Relaxed structures: P-3m1 PtSe2(0001) on R-3m LiCoO2(0001)

7 cells of PtSe2(0001) on 12 of LiCoO2(0001), with [5-4-10] along [01-10]; the film is strained by −1.6% and −1.6% in the plane and +2.6% along its normal. The learned potential PET-MAD placed the film on the substrate, for up to three pairs of terminations. DFT then relaxed up to 6 Å on each side of the interface, with the rest of the substrate held and the rest of the film rigid, and the same atoms of each slab alone.

The interface (48 Co, 48 Li, 96 O, 21 Pt and 42 Se atoms), relaxed in r2SCAN+rVV10:
255
Lattice="-8.4092 4.855 0 -8.4092 -4.855 0 0 0 48" pbc="T T F"
Li -7.051 -4.071 7.105
Li -8.453 -1.644 7.105
Li -2.846 -1.644 7.105
Li -9.854 0.784 7.105
Li -4.248 0.784 7.105
Li -5.649 3.211 7.105
O -8.397 -4.849 8.047
O -9.799 -2.421 8.047
O -7.026 -2.439 7.986
O -4.193 -2.421 8.047
O -14.033 -0.012 7.986
O -11.2 0.006 8.047
O -8.427 -0.012 7.986
O -5.594 0.006 8.047
O -2.821 -0.012 7.986
O -9.829 2.416 7.986
O -6.996 2.434 8.047
O -4.223 2.416 7.986
Co -11.204 -3.233 9.003
Co -12.605 -0.806 9.003
Co -6.999 -0.806 9.003
Co -14.007 1.622 9.003
Co -8.401 1.622 9.003
Co -9.802 4.049 9.003
Co -8.417 -3.242 9.052
Co -9.818 -0.814 9.052
Co -4.212 -0.814 9.052
Co -11.22 1.613 9.052
Co -5.614 1.613 9.052
Co -7.015 4.041 9.052
O -11.227 -1.628 10.035
O -5.621 -1.627 10.035
O -12.629 0.8 10.035
O -7.023 0.8 10.035
O -1.417 0.8 10.035
O -8.425 3.228 10.035
O -14 -1.611 10.05
O -8.394 -1.611 10.05
O -15.402 0.817 10.05
O -9.796 0.817 10.05
O -4.19 0.817 10.05
O -11.197 3.244 10.05
Li -9.806 -2.426 11.349
Li -7.005 -2.43 11.341
Li -16.814 0.001 11.349
Li -14.013 -0.002 11.341
Li -11.208 0.001 11.349
Li -8.407 -0.002 11.341
Li -5.602 0.001 11.349
Li -2.801 -0.002 11.341
Li -12.61 2.429 11.349
Li -9.809 2.425 11.341
Li -7.003 2.429 11.349
Li -4.202 2.425 11.341
O -8.409 -3.237 12.653
O -5.606 -3.237 12.653
O -12.614 -0.809 12.653
O -9.811 -0.809 12.653
O -7.008 -0.809 12.653
O -4.205 -0.809 12.653
O -1.401 -0.809 12.653
O -11.212 1.618 12.653
O -8.409 1.618 12.653
O -5.606 1.618 12.653
O -2.803 1.618 12.653
O -7.008 4.046 12.653
Co -7.008 -4.046 13.674
Co -11.212 -1.618 13.674
Co -8.409 -1.618 13.674
Co -5.606 -1.618 13.674
Co -2.803 -1.618 13.674
Co -12.614 0.809 13.674
Co -9.811 0.809 13.674
Co -7.008 0.809 13.674
Co -4.205 0.809 13.674
Co -1.402 0.809 13.674
Co -8.409 3.237 13.674
Co -5.606 3.237 13.674
O -9.811 -2.428 14.695
O -7.008 -2.428 14.695
O -4.205 -2.428 14.695
O -14.015 0 14.695
O -11.212 0 14.695
O -8.409 0 14.695
O -5.606 0 14.695
O -2.803 0 14.695
O 0 0 14.695
O -9.811 2.428 14.695
O -7.008 2.428 14.695
O -4.205 2.428 14.695
Li -8.409 -3.237 15.984
Li -5.606 -3.237 15.984
Li -12.614 -0.809 15.984
Li -9.811 -0.809 15.984
Li -7.008 -0.809 15.984
Li -4.205 -0.809 15.984
Li -1.401 -0.809 15.984
Li -11.212 1.618 15.984
Li -8.409 1.618 15.984
Li -5.606 1.618 15.984
Li -2.803 1.618 15.984
Li -7.008 4.046 15.984
O -7.008 -4.046 17.273
O -11.212 -1.618 17.273
O -8.409 -1.618 17.273
O -5.606 -1.618 17.273
O -2.803 -1.618 17.273
O -12.614 0.809 17.273
O -9.811 0.809 17.273
O -7.008 0.809 17.273
O -4.205 0.809 17.273
O -1.402 0.809 17.273
O -8.409 3.237 17.273
O -5.606 3.237 17.273
Co -9.811 -2.428 18.294
Co -7.008 -2.428 18.294
Co -4.205 -2.428 18.294
Co -14.015 0 18.294
Co -11.212 0 18.294
Co -8.409 0 18.294
Co -5.606 0 18.294
Co -2.803 0 18.294
Co 0 0 18.294
Co -9.811 2.428 18.294
Co -7.008 2.428 18.294
Co -4.205 2.428 18.294
O -8.409 -3.237 19.315
O -5.606 -3.237 19.315
O -12.614 -0.809 19.315
O -9.811 -0.809 19.315
O -7.008 -0.809 19.315
O -4.205 -0.809 19.315
O -1.401 -0.809 19.315
O -11.212 1.618 19.315
O -8.409 1.618 19.315
O -5.606 1.618 19.315
O -2.803 1.618 19.315
O -7.008 4.046 19.315
Li -7.006 -4.045 20.624
Li -14.012 -1.616 20.625
Li -11.212 -1.619 20.617
Li -8.407 -1.617 20.625
Li -5.607 -1.618 20.611
Li -2.799 -1.616 20.622
Li -12.614 0.808 20.614
Li -9.807 0.81 20.624
Li -7.007 0.81 20.614
Li -4.202 0.813 20.623
Li -1.402 0.81 20.616
Li -8.408 3.236 20.615
O -9.794 -2.42 21.919
O -7.018 -2.435 21.892
O -16.799 0.01 21.916
O -14.021 -0.009 21.897
O -11.195 0.005 21.916
O -8.42 -0.006 21.896
O -5.593 0.012 21.905
O -2.808 -0.001 21.892
O -12.595 2.435 21.904
O -9.816 2.423 21.893
O -6.992 2.438 21.914
O -4.212 2.423 21.899
Co -11.202 -3.231 22.913
Co -12.601 -0.805 22.914
Co -6.997 -0.805 22.903
Co -4.209 -0.811 22.937
Co -1.39 -0.802 22.906
Co -14.002 1.624 22.902
Co -11.216 1.616 22.943
Co -8.398 1.623 22.907
Co -5.611 1.615 22.947
Co -8.411 -3.24 22.952
Co -9.814 -0.814 22.953
Co -7.009 4.043 22.951
O -13.985 -1.607 23.95
O -11.228 -1.63 23.906
O -8.374 -1.604 23.945
O -5.619 -1.627 23.88
O -2.78 -1.598 23.932
O -15.38 0.828 23.945
O -12.628 0.805 23.891
O -9.782 0.825 23.943
O -7.023 0.795 23.895
O -4.182 0.821 23.936
O -1.417 0.796 23.901
O -8.423 3.228 23.898
Li -9.793 2.441 24.923
Li -12.59 -2.424 24.987
Li -6.973 -2.411 24.964
Li -13.983 0.009 24.953
Li -8.392 0.009 24.963
Li -2.795 0.01 24.963
Se -8.084 -4.39 27.349
Se -5.719 -1.619 27.365
Se -9.28 -0.913 27.367
Se -12.898 -0.233 27.374
Se -3.26 1.162 27.366
Se -6.911 1.852 27.351
Se -10.472 2.546 27.392
Pt -9.678 -2.999 28.708
Pt -3.69 -0.915 28.704
Pt -7.295 -0.221 28.729
Pt -10.887 0.47 28.714
Pt -14.505 1.161 28.727
Pt -4.897 2.547 28.71
Pt -8.484 3.246 28.726
Se -7.694 -2.31 30.049
Se -11.292 -1.608 30.037
Se -14.895 -0.926 30.044
Se -1.686 -0.213 30.039
Se -5.288 0.471 30.038
Se -12.496 1.87 30.04
Se -8.896 1.164 30.052
Se -8.11 -4.37 32.834
Se -5.708 -1.595 32.834
Se -9.312 -0.902 32.834
Se -12.915 -0.208 32.834
Se -3.305 1.179 32.834
Se -6.909 1.873 32.834
Se -10.513 2.566 32.834
Pt -9.711 -2.981 34.174
Pt -3.704 -0.9 34.174
Pt -7.308 -0.207 34.174
Pt -10.912 0.487 34.174
Pt -14.516 1.18 34.174
Pt -4.906 2.567 34.174
Pt -8.51 3.261 34.174
Se -7.708 -2.288 35.513
Se -11.312 -1.594 35.513
Se -14.916 -0.901 35.513
Se -1.702 -0.207 35.513
Se -5.306 0.486 35.513
Se -8.909 1.18 35.513
Se -12.513 1.873 35.513
Se -8.113 -4.372 38.261
Se -5.71 -1.598 38.261
Se -9.314 -0.904 38.261
Se -12.918 -0.211 38.261
Se -3.308 1.176 38.261
Se -6.912 1.87 38.261
Se -10.516 2.563 38.261
Pt -9.713 -2.985 39.583
Pt -3.707 -0.904 39.583
Pt -7.311 -0.211 39.583
Pt -10.915 0.483 39.583
Pt -14.519 1.176 39.583
Pt -4.908 2.564 39.583
Pt -8.512 3.257 39.583
Se -7.711 -2.292 40.925
Se -11.315 -1.598 40.925
Se -14.919 -0.904 40.925
Se -1.704 -0.211 40.925
Se -5.308 0.483 40.925
Se -8.912 1.176 40.925
Se -12.516 1.87 40.925

The strained slab of P-3m1 PtSe2(0001) alone (21 Pt and 42 Se atoms), relaxed in r2SCAN+rVV10:
63
Lattice="-8.4092 4.855 0 -8.4092 -4.855 0 0 0 26.88" pbc="T T F"
Se -8.067 -4.391 6.687
Se -5.665 -1.616 6.686
Se -9.269 -0.923 6.686
Se -12.874 -0.23 6.687
Se -3.262 1.158 6.687
Se -6.866 1.851 6.686
Se -10.47 2.545 6.688
Pt -9.669 -3.004 8.031
Pt -3.663 -0.923 8.031
Pt -7.267 -0.229 8.031
Pt -10.871 0.463 8.031
Pt -14.475 1.158 8.032
Pt -4.864 2.544 8.032
Pt -8.467 3.239 8.032
Se -7.668 -2.311 9.354
Se -11.272 -1.618 9.354
Se -14.875 -0.924 9.354
Se -1.661 -0.23 9.354
Se -5.266 0.463 9.354
Se -8.869 1.157 9.353
Se -12.473 1.85 9.354
Se -8.067 -4.384 12.103
Se -5.665 -1.61 12.103
Se -9.269 -0.916 12.103
Se -12.873 -0.223 12.103
Se -3.262 1.165 12.103
Se -6.866 1.858 12.103
Se -10.47 2.552 12.103
Pt -9.668 -2.996 13.443
Pt -3.662 -0.915 13.443
Pt -7.266 -0.221 13.443
Pt -10.87 0.472 13.443
Pt -14.473 1.166 13.443
Pt -4.863 2.553 13.443
Pt -8.467 3.247 13.443
Se -7.665 -2.303 14.782
Se -11.269 -1.609 14.782
Se -14.873 -0.915 14.782
Se -1.659 -0.222 14.782
Se -5.263 0.472 14.782
Se -8.867 1.165 14.782
Se -12.47 1.859 14.782
Se -8.07 -4.387 17.53
Se -5.668 -1.613 17.53
Se -9.271 -0.919 17.53
Se -12.875 -0.226 17.53
Se -3.265 1.162 17.53
Se -6.869 1.855 17.53
Se -10.473 2.549 17.53
Pt -9.671 -2.999 18.852
Pt -3.664 -0.919 18.852
Pt -7.268 -0.225 18.852
Pt -10.872 0.468 18.852
Pt -14.476 1.162 18.852
Pt -4.865 2.549 18.852
Pt -8.469 3.243 18.852
Se -7.668 -2.306 20.194
Se -11.272 -1.612 20.194
Se -14.876 -0.919 20.194
Se -1.661 -0.225 20.194
Se -5.265 0.468 20.194
Se -8.869 1.162 20.194
Se -12.473 1.855 20.194
